Relaxed structures from a DFT study of O on C's site at the extrinsic stacking fault on (111) in SiC (F-43m)

They can include metastable forms and reference structures, such as a clean host or a free molecule. Learned potentials proposed many of the starting structures, and made any amorphous part.

A guest at one site (C119OSi120), relaxed in r2SCAN:
240
Lattice="9.2414 -5.3355 0 0 10.671 0 0 0 25.1666" pbc="T T T"
C 7.7 -2.667 1.872
C 0.002 0 1.872
C 3.081 0 1.872
C 6.16 0 1.872
C 9.24 0.001 1.872
C 1.541 2.667 1.872
C 4.621 2.667 1.872
C 7.703 2.668 1.872
C 3.081 5.334 1.872
C 6.163 5.336 1.872
C 1.541 8.001 1.872
C 4.621 8.001 1.872
Si 6.161 -3.557 2.504
Si 4.619 -0.892 2.502
Si 7.7 -0.889 2.503
Si -0.001 1.781 2.502
Si 3.081 1.778 2.504
Si 6.163 1.781 2.502
Si 1.538 4.446 2.502
Si 4.624 4.446 2.502
Si 7.703 4.447 2.503
Si 0 7.114 2.504
Si 3.081 7.112 2.503
Si 1.542 9.779 2.502
C 6.161 -3.557 4.391
C 9.238 -3.554 4.382
C 4.62 -0.894 4.382
C 7.698 -0.888 4.386
C 3.081 1.778 4.389
C 6.165 1.781 4.382
C 1.536 4.447 4.382
C 4.626 4.447 4.382
C 7.705 4.448 4.386
C 0 7.114 4.391
C 3.081 7.11 4.386
C 1.542 9.777 4.382
Si 7.704 -4.446 5.017
Si 6.16 -1.776 5.017
Si 9.239 -1.777 5.012
Si 1.531 0.883 5.005
Si 4.631 0.883 5.006
Si 7.699 0.889 5.017
Si 3.081 3.568 5.006
Si 6.164 3.558 5.012
Si 1.542 6.222 5.017
Si 4.62 6.222 5.017
Si 0.002 8.894 5.017
Si 3.081 8.889 5.012
C 3.081 -1.775 6.897
C 6.165 -1.783 6.909
C 1.515 0.874 6.878
C 4.647 0.874 6.878
C 7.707 0.888 6.909
C 0.004 3.555 6.897
C 3.081 3.587 6.878
C 6.157 3.554 6.897
C 9.239 3.553 6.909
C 1.539 6.229 6.909
C 4.623 6.23 6.909
C 7.697 6.223 6.909
Si 4.62 -2.662 7.524
Si 7.708 -2.669 7.524
Si 3.081 0.041 7.515
Si 6.167 -0.004 7.514
Si 1.577 2.647 7.515
Si 4.585 2.647 7.515
Si 7.695 2.666 7.524
Si 0.005 5.331 7.524
Si 3.081 5.342 7.514
Si 6.157 5.33 7.524
Si 9.236 5.332 7.514
Si 1.543 8.009 7.524
C 4.623 -2.669 9.426
C 7.7 -2.668 9.426
C 3.081 -0.066 9.421
C 0.004 0.002 9.424
C 6.159 0.001 9.424
Si 3.081 1.778 9.397
C 1.484 2.701 9.421
C 4.679 2.701 9.421
C 7.704 2.667 9.426
C 0 5.337 9.426
C 3.081 5.332 9.424
C 6.162 5.337 9.426
C 1.54 8.002 9.426
Si 6.161 -3.557 10.035
Si 4.618 -0.893 10.043
Si 7.704 -0.89 10.042
Si -0.001 1.783 10.043
Si 6.163 1.783 10.043
Si 1.536 4.445 10.043
Si 4.626 4.445 10.043
Si 7.701 4.445 10.042
Si 0.001 7.114 10.035
Si 3.081 7.116 10.042
Si 1.544 9.778 10.043
C 6.162 -3.557 11.946
C 7.703 -0.89 11.95
C 7.701 4.445 11.95
C 0.001 7.114 11.946
C 3.081 7.116 11.95
C 1.551 -0.855 11.954
C 4.612 -0.855 11.954
C 0.035 1.77 11.954
C 6.127 1.77 11.954
C 1.566 4.421 11.954
C 4.597 4.42 11.954
O 3.081 1.778 12.244
Si 4.618 -2.664 12.575
Si 7.707 -2.667 12.575
Si 3.081 -0.039 12.619
Si 6.168 -0.004 12.584
Si 1.507 2.687 12.619
Si 4.655 2.687 12.62
Si 7.697 2.669 12.575
Si 0.002 5.331 12.575
Si 3.081 5.343 12.584
Si 6.16 5.331 12.575
Si 9.236 5.332 12.584
Si 1.544 8.007 12.575
C 4.622 -2.666 14.463
C 7.704 -2.669 14.463
C 3.081 0.003 14.474
C 6.164 -0.002 14.469
C 1.544 2.666 14.474
C 4.619 2.666 14.474
C 7.7 2.666 14.463
C 0.003 5.335 14.463
C 3.081 5.338 14.469
C 6.159 5.335 14.463
C 9.24 5.334 14.469
C 1.541 8.005 14.463
Si 6.163 -1.781 15.101
Si 9.234 -1.774 15.106
Si 1.532 0.884 15.112
Si 4.63 0.884 15.112
Si 7.704 0.889 15.101
Si 3.081 3.567 15.112
Si 6.169 3.561 15.106
Si 1.54 6.227 15.101
Si 4.622 6.227 15.101
Si 7.699 6.224 15.101
Si -0.001 8.89 15.101
Si 3.081 8.884 15.106
C 7.701 -4.447 16.99
C 3.081 -1.778 16.991
C 6.162 -1.779 16.99
C 1.54 0.889 16.994
C 4.622 0.889 16.994
C 7.703 0.889 16.99
C 0.001 3.557 16.991
C 3.081 3.557 16.994
C 6.161 3.557 16.991
C 1.541 6.225 16.99
C 4.622 6.225 16.99
C 0 8.892 16.99
Si 4.623 -2.668 17.621
Si 7.701 -2.669 17.621
Si 3.081 -0.001 17.623
Si 6.164 -0.002 17.621
Si 1.54 2.668 17.623
Si 4.622 2.668 17.623
Si 7.703 2.667 17.621
Si 0.001 5.336 17.621
Si 3.081 5.338 17.621
Si 6.161 5.336 17.621
Si 9.24 5.334 17.621
Si 1.54 8.003 17.621
C 4.621 -2.668 19.501
C 7.702 -2.668 19.501
C 0 -0.001 19.501
C 3.081 0 19.502
C 6.162 -0.001 19.501
C 1.541 2.667 19.502
C 4.621 2.667 19.502
C 7.702 2.667 19.501
C 0.001 5.335 19.501
C 3.081 5.336 19.501
C 6.161 5.335 19.501
C 1.541 8.003 19.501
Si 6.161 -3.557 20.134
Si 1.54 -0.89 20.134
Si 4.622 -0.89 20.134
Si 7.702 -0.89 20.134
Si 0 1.778 20.134
Si 3.081 1.778 20.134
Si 6.162 1.778 20.134
Si 1.541 4.446 20.134
Si 4.621 4.446 20.134
Si 7.701 4.446 20.134
Si 0.001 7.114 20.134
Si 3.081 7.114 20.134
C 6.161 -3.557 22.014
C 1.541 -0.89 22.014
C 4.621 -0.89 22.014
C 7.702 -0.89 22.014
C 0.001 1.778 22.014
C 3.081 1.778 22.014
C 6.161 1.778 22.014
C 1.541 4.446 22.014
C 4.621 4.446 22.014
C 7.702 4.446 22.014
C 0 7.114 22.014
C 3.081 7.114 22.014
Si 7.702 -4.447 22.646
Si 3.081 -1.779 22.646
Si 6.161 -1.779 22.646
Si 1.541 0.889 22.646
Si 4.621 0.889 22.646
Si 7.702 0.889 22.646
Si 0 3.557 22.646
Si 3.081 3.557 22.646
Si 6.162 3.557 22.646
Si 1.541 6.224 22.646
Si 4.621 6.224 22.646
Si 0.001 8.892 22.646
C 7.702 -4.446 24.526
C 3.081 -1.779 24.527
C 6.161 -1.779 24.526
C 1.541 0.889 24.526
C 4.621 0.889 24.526
C 7.701 0.889 24.526
C 0 3.557 24.527
C 3.081 3.556 24.526
C 6.162 3.557 24.527
C 1.541 6.224 24.526
C 4.621 6.224 24.526
C 0.001 8.892 24.526
Si 4.621 -2.669 25.158
Si 7.701 -2.668 25.158
Si 0.001 0 25.158
Si 3.081 0 25.158
Si 6.161 0 25.158
Si 1.541 2.667 25.158
Si 4.621 2.667 25.158
Si 7.703 2.668 25.158
Si 0 5.336 25.158
Si 3.081 5.335 25.158
Si 6.162 5.336 25.158
Si 1.54 8.002 25.158

A guest at one site (C119OSi120), relaxed in r2SCAN:
240
Lattice="9.2414 -5.3355 0 0 10.671 0 0 0 25.1666" pbc="T T T"
C 7.701 -2.668 1.883
C 0.001 0.001 1.881
C 3.081 0 1.881
C 6.163 -0.001 1.882
C 1.54 2.668 1.882
C 4.621 2.667 1.881
C 7.702 2.668 1.881
C 0 5.335 1.883
C 3.08 5.334 1.881
C 6.161 5.335 1.881
C 1.54 8.003 1.881
C 4.62 8.002 1.881
Si 6.161 -3.558 2.508
Si 1.541 -0.889 2.507
Si 4.622 -0.891 2.507
Si 7.703 -0.891 2.511
Si 0.001 1.779 2.509
Si 3.081 1.778 2.507
Si 6.163 1.778 2.507
Si 1.54 4.445 2.509
Si 4.621 4.445 2.507
Si 7.703 4.447 2.506
Si 0.001 7.114 2.508
Si 3.081 7.112 2.506
C 6.165 -3.56 4.397
C 1.546 -0.891 4.395
C 4.627 -0.894 4.394
C 7.709 -0.894 4.402
C 0.005 1.776 4.398
C 3.085 1.775 4.396
C 6.168 1.775 4.394
C 1.544 4.443 4.398
C 4.625 4.442 4.395
C 7.708 4.446 4.393
C 0.004 7.112 4.397
C 3.084 7.108 4.393
Si 7.706 -4.448 5.023
Si 6.167 -1.783 5.025
Si 1.545 0.887 5.023
Si 4.628 0.885 5.017
Si 7.708 0.886 5.025
Si 0.009 3.551 5.032
Si 3.084 3.553 5.023
Si 6.17 3.555 5.016
Si 1.544 6.221 5.023
Si 4.625 6.22 5.022
Si 0.006 8.891 5.022
Si 3.087 8.885 5.016
C 7.709 -4.449 6.911
C 6.171 -1.784 6.913
C 1.549 0.883 6.913
C 4.631 0.883 6.904
C 7.711 0.883 6.913
C 0.017 3.547 6.929
C 3.09 3.552 6.913
C 6.178 3.555 6.901
C 1.546 6.219 6.911
C 4.627 6.217 6.91
C 0.01 8.89 6.91
C 3.091 8.878 6.9
Si 7.711 -2.673 7.547
Si 0.005 -0.003 7.539
Si 3.09 -0.019 7.514
Si 6.17 -0.006 7.539
Si 4.641 2.668 7.515
Si 7.714 2.663 7.536
Si 0.01 5.329 7.547
Si 3.085 5.332 7.539
Si 6.17 5.331 7.535
Si 1.548 7.997 7.535
Si 4.631 7.994 7.536
Si 1.561 2.656 7.556
C 7.716 -2.673 9.432
C 0.005 0 9.426
C 3.094 -0.033 9.395
C 6.169 -0.005 9.428
C 4.655 2.672 9.396
C 7.718 2.663 9.421
C 0.012 5.325 9.432
C 3.083 5.331 9.425
C 6.17 5.329 9.423
C 1.55 7.999 9.423
C 4.633 7.99 9.421
C 1.587 2.641 9.48
Si 3.164 1.729 9.954
Si 4.624 4.446 10.041
Si 1.542 9.778 10.04
Si 4.638 -0.91 10.058
Si 7.711 -0.895 10.065
Si 0.01 1.773 10.087
Si 6.187 1.774 10.059
Si 1.55 4.441 10.087
Si 7.709 4.441 10.06
Si 0.012 7.11 10.063
Si 3.089 7.11 10.06
Si 6.171 7.105 10.063
O 3.638 1.453 11.609
C 1.549 -0.853 11.931
C 4.593 4.42 11.931
C 9.201 -3.548 11.966
C 4.635 -0.926 11.955
C 7.699 -0.888 11.955
C 6.198 1.785 11.956
C 1.512 4.48 11.966
C 7.701 4.45 11.951
C 0.005 7.135 11.953
C 3.077 7.113 11.951
C 6.146 7.098 11.953
Si 9.236 -5.313 12.578
Si 7.687 -2.666 12.587
Si 3.102 -0.026 12.553
Si 6.168 -0.004 12.578
Si 9.232 0.012 12.587
Si 4.649 2.662 12.554
Si 7.717 2.679 12.581
Si 3.058 5.33 12.577
Si 6.152 5.324 12.573
Si 1.545 8.016 12.573
Si 4.619 7.983 12.581
Si 1.483 2.704 12.684
C 3.072 0.038 14.43
C 4.583 2.656 14.431
C 9.231 -5.323 14.463
C 7.674 -2.658 14.474
C 6.149 0.007 14.465
C 9.219 0.019 14.474
C 7.688 2.681 14.465
C 3.064 5.338 14.463
C 6.141 5.338 14.459
C 1.528 8.019 14.459
C 4.603 8.009 14.465
C 1.47 2.709 14.56
Si 7.684 -4.437 15.097
Si 3.067 -1.761 15.081
Si 6.141 -1.772 15.101
Si 9.198 -1.753 15.132
Si 1.521 0.92 15.1
Si 4.61 0.895 15.095
Si 7.686 0.904 15.101
Si 3.044 3.559 15.1
Si 6.139 3.56 15.081
Si 9.227 3.572 15.097
Si 1.523 6.235 15.097
Si 4.601 6.229 15.097
C 7.684 -4.436 16.991
C 3.062 -1.762 16.979
C 6.139 -1.768 16.993
C 9.202 -1.756 17.021
C 1.523 0.897 16.993
C 4.601 0.9 16.985
C 7.681 0.903 16.993
C 3.065 3.568 16.993
C 6.137 3.565 16.979
C 9.224 3.567 16.989
C 1.523 6.235 16.991
C 4.603 6.235 16.989
Si 9.225 -5.326 17.616
Si 4.601 -2.657 17.612
Si 7.677 -2.656 17.627
Si 3.062 0.012 17.615
Si 6.143 0.01 17.616
Si 9.219 0.016 17.627
Si 1.516 2.682 17.614
Si 4.601 2.678 17.615
Si 7.682 2.679 17.612
Si 3.064 5.345 17.616
Si 6.143 5.344 17.612
Si 1.524 8.015 17.612
C 9.227 -5.327 19.504
C 7.682 -2.662 19.511
C 3.068 0.008 19.502
C 6.146 0.008 19.503
C 9.227 0.014 19.511
C 1.525 2.677 19.504
C 4.607 2.675 19.502
C 7.686 2.678 19.501
C 3.066 5.344 19.504
C 6.146 5.342 19.501
C 1.527 8.013 19.501
C 4.604 8.011 19.501
Si 9.227 -3.549 20.132
Si 1.527 -0.881 20.129
Si 4.607 -0.882 20.13
Si 7.687 -0.881 20.133
Si 3.066 1.787 20.129
Si 6.148 1.786 20.13
Si 9.228 1.79 20.132
Si 1.526 4.455 20.132
Si 4.607 4.453 20.13
Si 7.687 4.455 20.13
Si 3.066 7.122 20.13
Si 6.144 7.12 20.132
C 9.232 -3.552 22.02
C 1.531 -0.883 22.018
C 4.611 -0.884 22.018
C 7.691 -0.884 22.02
C 3.071 1.784 22.018
C 6.152 1.784 22.018
C 9.232 1.787 22.02
C 1.531 4.452 22.02
C 4.611 4.451 22.018
C 7.691 4.452 22.018
C 3.07 7.12 22.018
C 6.149 7.118 22.02
Si 7.692 -4.441 22.645
Si 3.072 -1.774 22.645
Si 6.152 -1.774 22.645
Si 9.232 -1.773 22.646
Si 1.532 0.895 22.645
Si 4.612 0.894 22.645
Si 7.693 0.895 22.645
Si 3.071 3.562 22.645
Si 6.152 3.562 22.645
Si 9.233 3.564 22.645
Si 1.531 6.23 22.645
Si 4.611 6.229 22.645
C 7.696 -4.443 24.534
C 3.076 -1.776 24.533
C 6.156 -1.776 24.534
C 9.236 -1.776 24.534
C 1.536 0.892 24.533
C 4.617 0.891 24.533
C 7.697 0.892 24.534
C 3.076 3.559 24.533
C 6.156 3.56 24.533
C 9.237 3.561 24.533
C 1.535 6.228 24.534
C 4.615 6.227 24.533
Si 9.238 -5.332 25.16
Si 4.616 -2.666 25.159
Si 7.697 -2.665 25.161
Si 3.077 0.002 25.159
Si 6.158 0.002 25.16
Si 9.237 0.002 25.161
Si 1.536 2.67 25.16
Si 4.617 2.67 25.159
Si 7.697 2.67 25.159
Si 3.076 5.337 25.16
Si 6.156 5.338 25.16
Si 1.536 8.006 25.16

A guest at one site (C119OSi120), relaxed in r2SCAN:
240
Lattice="9.2414 -5.3355 0 0 10.671 0 0 0 25.1666" pbc="T T T"
C 7.7 -2.673 1.879
C 3.079 -0.007 1.879
C 6.16 -0.005 1.879
C 1.539 2.661 1.878
C 4.62 2.661 1.879
C 7.701 2.662 1.88
C 0 5.33 1.879
C 3.08 5.327 1.877
C 6.16 5.33 1.88
C 9.239 5.329 1.88
C 1.54 7.996 1.878
C 4.62 7.997 1.878
Si 9.239 -3.564 2.504
Si 4.62 -0.896 2.505
Si 7.7 -0.895 2.506
Si 3.079 1.771 2.504
Si 6.16 1.772 2.506
Si 9.24 1.772 2.506
Si 1.539 4.438 2.504
Si 4.62 4.439 2.505
Si 7.699 4.439 2.509
Si 3.08 7.104 2.501
Si 6.16 7.108 2.506
Si 1.538 9.774 2.504
C 9.236 -3.568 4.391
C 4.617 -0.9 4.393
C 7.697 -0.898 4.394
C 3.077 1.767 4.392
C 6.158 1.768 4.395
C 9.238 1.768 4.394
C 1.536 4.433 4.391
C 4.618 4.434 4.394
C 7.694 4.435 4.4
C 3.077 7.097 4.386
C 6.158 7.104 4.394
C 1.535 9.769 4.391
Si 6.157 -1.789 5.022
Si 9.236 -1.79 5.017
Si 1.534 0.877 5.014
Si 4.618 0.879 5.018
Si 7.698 0.879 5.022
Si 3.077 3.545 5.018
Si 6.153 3.544 5.028
Si 9.235 3.545 5.024
Si 1.536 6.211 5.017
Si 4.618 6.212 5.018
Si 7.696 6.214 5.023
Si 3.075 8.872 5.008
C 6.156 -1.791 6.912
C 9.232 -1.793 6.904
C 1.533 0.872 6.9
C 4.614 0.874 6.907
C 7.696 0.877 6.911
C 3.073 3.543 6.907
C 6.146 3.538 6.924
C 9.231 3.542 6.914
C 1.534 6.205 6.903
C 4.617 6.208 6.905
C 7.694 6.211 6.911
C 3.073 8.859 6.888
Si 7.696 -2.682 7.541
Si 3.074 -0.041 7.495
Si 6.157 -0.011 7.539
Si 9.235 -0.015 7.535
Si 4.602 2.649 7.547
Si 1.529 2.655 7.52
Si 7.689 2.652 7.548
Si 3.077 5.323 7.534
Si 6.154 5.321 7.541
Si 9.234 5.322 7.538
Si 1.53 7.98 7.529
Si 4.616 7.983 7.53
C 7.701 -2.681 9.428
C 3.072 -0.07 9.361
C 6.155 -0.006 9.427
C 9.236 -0.019 9.42
C 1.532 2.654 9.409
C 7.679 2.653 9.438
C 3.078 5.325 9.418
C 6.154 5.319 9.425
C 9.236 5.325 9.427
C 1.524 7.972 9.414
C 4.618 7.981 9.418
C 4.572 2.637 9.468
Si 3.022 1.683 9.934
Si 4.622 -0.914 10.029
Si 1.544 4.439 10.049
Si 1.519 9.74 10.04
Si 7.696 -0.899 10.061
Si 0.002 1.77 10.078
Si 6.13 1.771 10.09
Si 9.222 1.757 10.061
Si 4.611 4.445 10.078
Si 7.693 4.437 10.064
Si 3.072 7.102 10.056
Si 6.164 7.102 10.061
O 2.685 1.31 11.578
C 4.61 -0.882 11.924
C 1.562 4.463 11.933
C 3.076 7.129 11.948
C 1.496 9.706 11.938
C 6.191 -3.525 11.952
C 7.692 -0.873 11.951
C 0.066 1.807 11.973
C 6.08 1.813 11.98
C 9.208 1.76 11.952
C 4.658 4.547 11.954
C 7.702 4.459 11.954
Si 3.029 -0.126 12.517
Si 4.631 -2.665 12.569
Si 7.74 -2.648 12.579
Si 0.005 0.011 12.575
Si 6.142 0.028 12.577
Si 9.239 -0.01 12.573
Si 1.718 2.707 12.601
Si 7.663 2.678 12.585
Si 3.094 5.361 12.573
Si 6.186 5.375 12.584
Si 1.509 7.965 12.577
Si 4.539 2.829 12.7
C 3.084 0.044 14.394
C 4.632 -2.652 14.454
C 7.718 -2.651 14.465
C 0.011 0.01 14.463
C 6.164 0.014 14.461
C 1.569 2.675 14.481
C 7.712 2.681 14.47
C 0.012 5.342 14.461
C 3.092 5.345 14.465
C 6.18 5.359 14.473
C 1.547 8.008 14.461
C 4.672 2.717 14.56
Si 7.717 -4.427 15.1
Si 3.089 -1.761 15.07
Si 6.174 -1.763 15.091
Si 1.546 0.906 15.091
Si 4.636 0.922 15.089
Si 7.711 0.901 15.094
Si 0.018 3.565 15.093
Si 3.103 3.571 15.125
Si 6.196 3.586 15.133
Si 1.552 6.232 15.099
Si 4.633 6.238 15.098
Si 0.011 8.903 15.095
C 7.717 -4.43 16.992
C 3.092 -1.757 16.969
C 6.173 -1.766 16.985
C 1.555 0.901 16.984
C 4.627 0.901 16.984
C 7.711 0.903 16.989
C 0.013 3.571 16.989
C 3.091 3.577 17.01
C 6.189 3.582 17.018
C 1.551 6.238 16.991
C 4.632 6.239 16.991
C 0.013 8.905 16.988
Si 4.632 -2.652 17.607
Si 7.714 -2.653 17.614
Si 0.013 0.012 17.613
Si 3.092 0.015 17.613
Si 6.17 0.012 17.611
Si 1.552 2.681 17.617
Si 4.637 2.685 17.617
Si 7.718 2.681 17.624
Si 0.01 5.348 17.615
Si 3.091 5.351 17.623
Si 6.177 5.355 17.626
Si 1.553 8.018 17.608
C 4.628 -2.656 19.497
C 7.71 -2.657 19.502
C 0.01 0.009 19.501
C 3.089 0.009 19.5
C 6.169 0.01 19.5
C 1.548 2.675 19.504
C 4.631 2.676 19.505
C 7.714 2.675 19.509
C 0.01 5.345 19.502
C 3.09 5.347 19.508
C 6.17 5.35 19.51
C 1.552 8.014 19.498
Si 6.169 -3.545 20.13
Si 1.549 -0.881 20.128
Si 4.629 -0.88 20.127
Si 7.71 -0.88 20.128
Si 0.008 1.787 20.13
Si 3.09 1.787 20.129
Si 6.171 1.787 20.13
Si 1.549 4.454 20.13
Si 4.63 4.455 20.131
Si 7.71 4.455 20.131
Si 0.012 7.122 20.13
Si 3.09 7.124 20.129
C 6.166 -3.55 22.018
C 1.546 -0.885 22.016
C 4.627 -0.884 22.016
C 7.707 -0.884 22.017
C 0.005 1.783 22.017
C 3.086 1.782 22.017
C 6.168 1.782 22.018
C 1.546 4.45 22.017
C 4.627 4.45 22.019
C 7.707 4.451 22.018
C 0.008 7.118 22.018
C 3.087 7.119 22.017
Si 7.706 -4.442 22.644
Si 3.086 -1.774 22.643
Si 6.166 -1.774 22.644
Si 1.545 0.892 22.643
Si 4.626 0.893 22.643
Si 7.708 0.893 22.644
Si 0.005 3.561 22.643
Si 3.086 3.56 22.643
Si 6.167 3.56 22.644
Si 1.547 6.228 22.644
Si 4.626 6.229 22.644
Si 0.006 8.896 22.644
C 7.703 -4.447 24.532
C 3.083 -1.779 24.531
C 6.163 -1.778 24.531
C 1.542 0.888 24.531
C 4.623 0.888 24.531
C 7.704 0.889 24.532
C 0.002 3.556 24.531
C 3.083 3.555 24.531
C 6.164 3.556 24.532
C 1.544 6.223 24.531
C 4.624 6.224 24.532
C 0.003 8.892 24.531
Si 4.623 -2.669 25.157
Si 7.703 -2.669 25.158
Si 3.082 -0.002 25.158
Si 6.163 -0.001 25.158
Si 1.542 2.666 25.157
Si 4.623 2.666 25.158
Si 7.704 2.666 25.158
Si 0.002 5.334 25.158
Si 3.083 5.333 25.157
Si 6.163 5.334 25.159
Si 1.542 8.001 25.157
Si 0.001 10.669 25.158

A guest at one site (C119OSi120), relaxed in r2SCAN:
240
Lattice="9.2414 -5.3355 0 0 10.671 0 0 0 25.1666" pbc="T T T"
C 4.635 -2.661 1.879
C 7.717 -2.661 1.88
C 0.019 0.01 1.875
C 3.097 0.008 1.878
C 6.177 0.006 1.879
C 1.556 2.677 1.878
C 4.636 2.676 1.878
C 7.716 2.676 1.876
C 0.014 5.344 1.879
C 3.094 5.345 1.879
C 6.176 5.344 1.876
C 1.555 8.012 1.88
Si 6.177 -3.549 2.506
Si 1.559 -0.879 2.507
Si 4.637 -0.882 2.507
Si 7.719 -0.882 2.51
Si 0.019 1.788 2.507
Si 3.097 1.787 2.506
Si 6.178 1.786 2.504
Si 1.556 4.456 2.507
Si 4.636 4.456 2.504
Si 7.722 4.457 2.498
Si 0.015 7.123 2.506
Si 3.096 7.125 2.51
C 6.185 -3.545 4.394
C 1.568 -0.873 4.396
C 4.646 -0.878 4.394
C 7.728 -0.879 4.399
C 0.029 1.793 4.396
C 3.105 1.792 4.394
C 6.187 1.791 4.39
C 1.564 4.462 4.394
C 4.645 4.461 4.39
C 7.734 4.465 4.379
C 0.023 7.128 4.394
C 3.103 7.132 4.399
Si 7.731 -4.431 5.017
Si 3.107 -1.758 5.031
Si 6.187 -1.767 5.023
Si 1.569 0.905 5.029
Si 4.646 0.901 5.019
Si 7.726 0.901 5.022
Si 0.031 3.569 5.031
Si 3.104 3.573 5.019
Si 6.198 3.578 5
Si 1.563 6.241 5.023
Si 4.644 6.24 5.022
Si 0.029 8.91 5.017
C 7.74 -4.425 6.904
C 6.193 -1.766 6.91
C 3.113 -1.747 6.925
C 1.575 0.909 6.922
C 4.655 0.908 6.904
C 7.733 0.903 6.911
C 0.044 3.569 6.925
C 3.115 3.576 6.904
C 6.217 3.589 6.87
C 1.568 6.245 6.91
C 4.649 6.245 6.911
C 0.038 8.915 6.904
Si 7.738 -2.651 7.538
Si 4.65 -2.646 7.543
Si 0.035 0.02 7.541
Si 6.189 0.013 7.533
Si 4.681 2.702 7.484
Si 7.742 2.689 7.52
Si 0.034 5.349 7.543
Si 3.106 5.353 7.533
Si 6.2 5.359 7.52
Si 1.574 8.026 7.538
Si 3.116 0.04 7.567
Si 1.593 2.677 7.567
C 4.743 2.738 9.32
C 4.645 -2.643 9.434
C 7.74 -2.649 9.425
C 0.033 0.018 9.433
C 6.185 0.01 9.421
C 7.758 2.687 9.406
C 0.034 5.343 9.434
C 3.102 5.35 9.421
C 6.207 5.374 9.406
C 1.576 8.027 9.425
C 3.12 0.063 9.477
C 1.616 2.67 9.477
Si 6.223 1.799 10.011
Si 4.67 4.489 10.011
Si 7.728 4.461 10.048
Si 6.188 -3.53 10.052
Si 1.571 -0.866 10.072
Si 4.631 -0.861 10.072
Si 7.723 -0.877 10.056
Si 0.036 1.793 10.072
Si 3.283 1.895 10.099
Si 1.571 4.44 10.072
Si 0.037 7.123 10.052
Si 3.102 7.126 10.056
C 9.239 1.737 11.947
C 6.2 1.767 11.903
C 7.681 4.434 11.942
C 4.631 4.485 11.903
C 6.125 7.131 11.947
C 9.149 -3.575 11.962
C 7.678 -0.898 11.951
C 4.56 -0.844 11.973
C 1.549 4.37 11.973
C 3.062 7.097 11.951
C 1.479 9.71 11.962
Si 4.618 2.665 12.348
O 2.516 1.452 12.36
Si 7.642 -2.668 12.582
Si 6.14 0.011 12.572
Si 9.226 -0.034 12.583
Si 7.701 2.652 12.563
Si 3.08 5.311 12.572
Si 6.148 5.343 12.563
Si 9.2 5.311 12.582
Si 1.512 7.951 12.582
Si 4.584 8.005 12.583
Si 2.953 -0.123 12.68
Si 1.371 2.617 12.68
C 4.55 2.626 14.34
C 7.673 2.65 14.448
C 6.132 5.319 14.448
C 7.66 -2.68 14.472
C 3.038 -0.059 14.522
C 6.134 -0.011 14.457
C 9.211 -0.02 14.469
C 1.468 2.659 14.522
C 3.058 5.316 14.457
C 9.21 5.317 14.468
C 1.51 7.973 14.472
C 4.589 7.986 14.469
Si 6.107 3.525 15.037
Si 6.125 -1.79 15.099
Si 9.187 -1.785 15.131
Si 1.498 0.864 15.125
Si 4.584 0.873 15.067
Si 7.672 0.877 15.091
Si 3.048 3.532 15.067
Si 9.21 3.536 15.097
Si 1.513 6.199 15.099
Si 4.596 6.205 15.091
Si 7.667 6.207 15.097
Si 3.048 8.847 15.131
C 6.132 -1.79 16.991
C 9.207 -1.789 17.01
C 1.511 0.872 17.005
C 4.594 0.879 16.97
C 7.677 0.876 16.984
C 3.059 3.538 16.97
C 6.125 3.536 16.952
C 9.216 3.541 16.989
C 1.516 6.205 16.991
C 4.598 6.21 16.984
C 7.675 6.21 16.989
C 3.055 8.867 17.01
Si 7.671 -2.682 17.622
Si 3.059 -0.015 17.615
Si 6.135 -0.009 17.608
Si 9.215 -0.011 17.622
Si 1.517 2.656 17.615
Si 4.596 2.653 17.603
Si 7.671 2.655 17.601
Si 3.06 5.317 17.608
Si 6.135 5.315 17.601
Si 9.214 5.319 17.621
Si 1.513 7.983 17.622
Si 4.599 7.985 17.622
C 7.683 -2.679 19.505
C 3.068 -0.009 19.501
C 6.144 -0.008 19.496
C 9.224 -0.007 19.505
C 1.526 2.66 19.501
C 4.605 2.658 19.493
C 7.681 2.66 19.493
C 3.065 5.324 19.496
C 6.145 5.321 19.493
C 9.225 5.325 19.504
C 1.522 7.992 19.505
C 4.607 7.991 19.505
Si 9.228 -3.565 20.129
Si 4.608 -0.899 20.129
Si 7.685 -0.897 20.129
Si 3.068 1.771 20.127
Si 6.145 1.771 20.125
Si 9.223 1.772 20.13
Si 1.526 4.439 20.129
Si 4.607 4.436 20.125
Si 7.685 4.436 20.127
Si 3.066 7.103 20.129
Si 6.147 7.101 20.13
Si 1.527 9.773 20.129
C 9.237 -3.56 22.016
C 4.616 -0.894 22.016
C 7.694 -0.893 22.016
C 3.076 1.775 22.014
C 6.155 1.775 22.013
C 9.233 1.776 22.016
C 1.535 4.443 22.016
C 4.615 4.442 22.013
C 7.695 4.442 22.014
C 3.074 7.109 22.016
C 6.155 7.107 22.016
C 1.535 9.778 22.016
Si 6.157 -1.783 22.644
Si 9.237 -1.781 22.643
Si 1.538 0.887 22.642
Si 4.617 0.886 22.643
Si 7.696 0.886 22.643
Si 3.077 3.555 22.643
Si 6.157 3.554 22.642
Si 9.237 3.555 22.643
Si 1.535 6.223 22.644
Si 4.616 6.221 22.643
Si 7.698 6.221 22.643
Si 3.077 8.889 22.643
C 7.707 -4.444 24.53
C 3.085 -1.777 24.531
C 6.166 -1.778 24.531
C 1.547 0.892 24.529
C 4.626 0.891 24.53
C 7.705 0.891 24.53
C 0.005 3.559 24.531
C 3.085 3.56 24.53
C 6.165 3.559 24.529
C 1.544 6.228 24.531
C 4.625 6.226 24.53
C 0.005 8.895 24.53
Si 4.627 -2.666 25.159
Si 7.708 -2.665 25.159
Si 0.009 0.004 25.156
Si 3.088 0.003 25.158
Si 6.168 0.002 25.158
Si 1.547 2.671 25.158
Si 4.627 2.671 25.157
Si 7.707 2.671 25.156
Si 0.005 5.339 25.159
Si 3.086 5.339 25.158
Si 6.167 5.339 25.156
Si 1.546 8.007 25.159
